Relaxed structures from a DFT study of the gas-phase ligand exchange MoOCl4 + Zn(C2H5)2 → MoO(C2H5)Cl3 + Zn(C2H5)Cl

They can include metastable forms and fragments. Learned potentials proposed many of the starting structures.

The products' complex (4 C, 4 Cl, 10 H, 1 Mo, 1 O and 1 Zn atoms, singlet), relaxed in ωB97X-D3(BJ):
21
pbc="F F F"
Mo -0.946 -0.026 -1.679
Cl -0.798 0.248 0.803
Cl 1.034 -1.714 -1.133
Cl -0.452 -0.52 -3.825
Cl 0.727 1.603 -1.454
O -2.258 0.928 -1.872
Zn 1.58 -0.055 0.378
C -2.098 -1.578 -0.888
H -1.475 -2.294 -0.343
H -2.179 -1.908 -1.961
C -3.45 -1.332 -0.262
H -3.329 -0.93 0.754
H -4.056 -0.629 -0.85
H -3.998 -2.286 -0.181
C 3.024 0.579 1.54
H 3.995 0.315 1.088
H 2.973 0.025 2.493
C 2.944 2.09 1.797
H 3.026 2.668 0.862
H 3.749 2.442 2.467
H 1.986 2.375 2.264

The products' complex (4 C, 4 Cl, 10 H, 1 Mo, 1 O and 1 Zn atoms, singlet), relaxed in ωB97X-V:
21
pbc="F F F"
Mo -0.961 -0.03 -1.707
Cl -0.78 0.272 0.785
Cl 1.055 -1.738 -1.123
Cl -0.471 -0.57 -3.85
Cl 0.726 1.593 -1.523
O -2.267 0.93 -1.903
Zn 1.621 -0.098 0.392
C -2.111 -1.561 -0.89
H -1.484 -2.3 -0.376
H -2.2 -1.85 -1.979
C -3.457 -1.332 -0.245
H -3.324 -0.971 0.786
H -4.067 -0.604 -0.801
H -4.009 -2.287 -0.194
C 3.045 0.585 1.551
H 4.022 0.344 1.097
H 3.009 0.026 2.504
C 2.936 2.094 1.817
H 3.007 2.681 0.885
H 3.737 2.454 2.488
H 1.974 2.36 2.288
